Relaxed surfaces of Ba4Nb4O11 (P4/mmm)

Miller indices refer to the conventional cell with roughly a = 5.8 Å, c = 8.3 Å. A slab's termination, or an adsorbate's site, needn't be the most stable one. Unless it was free, the lattice is the bulk crystal's, which may come from another functional.

A (001) slab (16 Ba, 16 Nb and 44 O atoms), relaxed in r2SCAN:
76
Lattice="5.7858 0 0 0 11.5716 0 0 0 32.2601" pbc="T T F"
Ba 2.893 0.11 8.041
Ba 0 8.77 8.035
O 0 11.379 7.985
Nb 0 0.065 9.893
O 1.422 7.239 9.899
O 4.363 7.239 9.899
O 1.465 1.429 9.967
O 4.321 1.429 9.967
O 1.447 4.344 10.012
O 4.339 4.344 10.012
Nb 2.893 8.601 9.97
O 1.451 10.123 9.98
O 4.335 10.123 9.98
Nb 2.893 2.977 10.063
Nb 0 5.728 10.074
O 0 0.014 12.03
O 2.893 2.843 12.015
Ba 0 2.85 11.993
O 0 5.838 12.018
Ba 2.893 5.804 12.004
Ba 0 8.724 12.018
O 2.893 8.663 12.007
Ba 2.893 11.55 12.011
Nb 0 0.004 14.069
O 1.443 1.443 14.094
O 4.343 1.443 14.094
Nb 2.893 2.894 14.068
O 1.449 4.339 14.061
O 4.337 4.339 14.061
Nb 0 5.787 14.072
O 1.453 7.239 14.085
O 4.333 7.239 14.085
Nb 2.893 8.672 14.056
O 1.447 10.122 14.084
O 4.339 10.122 14.084
Ba 0 2.893 16.121
O 0 5.779 16.124
Ba 2.893 5.784 16.128
Ba 0 8.679 16.139
O 0 11.564 16.136
Ba 2.893 11.57 16.132
Nb 0 0.001 18.188
O 1.453 1.454 18.175
O 4.333 1.454 18.175
Nb 2.893 2.887 18.204
O 1.447 4.336 18.177
O 4.339 4.336 18.177
Nb 0 5.789 18.191
O 1.443 7.229 18.166
O 4.343 7.229 18.166
Nb 2.893 8.679 18.192
O 1.449 10.125 18.199
O 4.337 10.125 18.199
O 0 0.052 20.242
Ba 0 2.938 20.242
O 0 5.8 20.23
Ba 2.893 5.764 20.249
O 2.893 8.629 20.245
Ba 2.893 0.018 20.256
O 2.893 2.878 20.253
Ba 0 8.636 20.267
Nb 2.893 8.763 22.197
O 1.447 10.13 22.248
O 4.339 10.13 22.248
Nb 0 11.514 22.186
Nb 2.893 2.815 22.29
O 1.451 4.337 22.28
O 4.335 4.337 22.28
O 1.465 7.215 22.293
O 4.321 7.215 22.293
O 1.422 1.453 22.361
O 4.363 1.453 22.361
Nb 0 5.851 22.367
Ba 0 2.984 24.226
Ba 2.893 5.896 24.219
O 0 5.593 24.275

A (001) slab (8 Ba, 8 Nb and 22 O atoms), relaxed in r2SCAN with the first 19 atoms held:
38
Lattice="5.7858 0 0 0 5.7858 0 0 0 30.2062" pbc="T T F"
O 0 0 12.015
Ba 2.893 0 12.015
Ba 0 2.893 12.015
O 2.893 2.893 12.015
Nb 2.893 2.893 14.047
Nb 0 0 14.063
O 1.449 1.449 14.076
O 4.337 1.449 14.076
O 1.449 4.337 14.076
O 4.337 4.337 14.076
O 0 0 16.13
Ba 2.893 0 16.13
Ba 0 2.893 16.13
Nb 0 0 18.197
O 1.449 1.449 18.184
O 4.337 1.449 18.184
Nb 2.893 2.893 18.213
O 1.449 4.337 18.184
O 4.337 4.337 18.184
O 0 0 7.923
Ba 2.893 0 7.974
Ba 0 2.893 7.974
Nb 0 0 9.911
O 1.447 1.447 9.926
O 4.339 1.447 9.926
O 1.447 4.339 9.926
O 4.339 4.339 9.926
Nb 2.893 2.893 9.989
O 0 0 20.254
Ba 2.893 0 20.311
Ba 0 2.893 20.311
O 2.893 2.893 20.264
Nb 0 0 22.188
Nb 2.893 2.893 22.202
O 1.446 1.446 22.265
O 4.34 1.446 22.265
O 1.446 4.34 22.265
O 4.34 4.34 22.265

A (113) slab (20 Ba, 20 Nb and 55 O atoms), relaxed in r2SCAN with the first 35 atoms held:
95
Lattice="8.1823 0 0 4.0912 14.7774 0 0 0 27.1925" pbc="T T F"
O 2.049 5.732 11.89
Nb 4.091 5.715 11.866
O 6.134 5.732 11.89
Nb 8.182 5.724 11.88
O 4.091 13.119 11.883
O 8.182 13.114 11.886
O 4.091 1.186 12.457
O 8.182 1.186 12.457
Ba 6.137 8.574 12.457
Ba 10.228 8.574 12.457
O 4.091 4.035 13.028
O 8.182 4.03 13.031
Nb 4.091 11.424 13.035
O 6.14 11.417 13.024
Nb 8.182 11.433 13.048
O 10.225 11.417 13.024
O 8.182 6.875 13.596
Ba 6.137 14.264 13.596
Ba 10.228 14.264 13.596
Nb 8.182 2.317 14.145
O 2.043 2.334 14.169
Nb 4.091 2.326 14.158
O 6.14 2.334 14.169
O 4.091 9.716 14.165
O 8.182 9.721 14.161
Ba 2.046 5.176 14.736
Ba 6.137 5.176 14.736
O 4.091 12.565 14.736
O 8.182 12.565 14.736
O 4.091 0.632 15.31
O 8.182 0.637 15.307
Nb 4.091 8.035 15.326
O 6.134 8.019 15.302
Nb 8.182 8.027 15.313
O 10.231 8.019 15.302
Ba 5.975 0.564 8.012
O 4.096 7.812 8.284
O 6.148 3.355 8.526
O 2.011 3.51 8.519
Nb 3.95 3.342 8.654
Nb 8.131 3.389 8.676
O 4.092 10.804 8.651
O 8.215 10.815 8.778
Ba 6.089 6.385 9.028
Ba 2.072 6.423 9.06
O 8.372 13.762 9.105
O 8.186 1.6 9.456
Nb 4.081 9.215 9.521
O 4.124 1.711 9.621
O 6.185 9.105 9.72
O 10.197 9.081 9.735
Nb 8.168 9.239 9.669
Ba 6.164 12.111 9.702
Ba 10.261 11.992 10.049
O 8.154 4.639 10.117
O 4.134 4.685 10.052
O 8.186 7.412 10.732
O 6.129 14.762 10.736
Nb 8.179 14.761 10.721
Nb 0.036 0.066 10.755
O 6.156 0.097 10.774
O 4.101 7.439 10.945
Ba 2.052 2.829 11.358
Ba 6.123 2.868 11.398
O 4.08 10.224 11.355
O 4.127 3.589 15.796
Ba 6.109 10.887 15.794
Ba 10.248 10.924 15.825
O 8.209 6.343 16.382
O 4.099 6.365 16.439
O 6.152 13.674 16.411
Nb 8.212 13.722 16.411
Nb 4.083 13.762 16.475
O 10.221 13.778 16.452
O 4.12 9.138 17.086
O 8.156 9.121 17.085
Ba 1.982 1.803 17.157
Ba 6.23 1.686 17.464
Nb 4.021 4.468 17.534
O 2.085 4.723 17.547
O 6.172 4.708 17.516
O 4.148 12.047 17.587
O 8.189 12.174 17.72
Nb 8.108 4.696 17.818
O 0.179 0.019 18.084
Ba 10.189 7.385 18.132
Ba 6.121 7.403 18.178
O 8.22 3.017 18.498
Nb 3.925 10.375 18.543
Nb 8.123 10.44 18.507
O 4.148 2.976 18.553
O 10.174 10.233 18.711
O 6.162 10.42 18.669
O 8.2 6.057 19.079
Ba 5.959 13.204 19.173
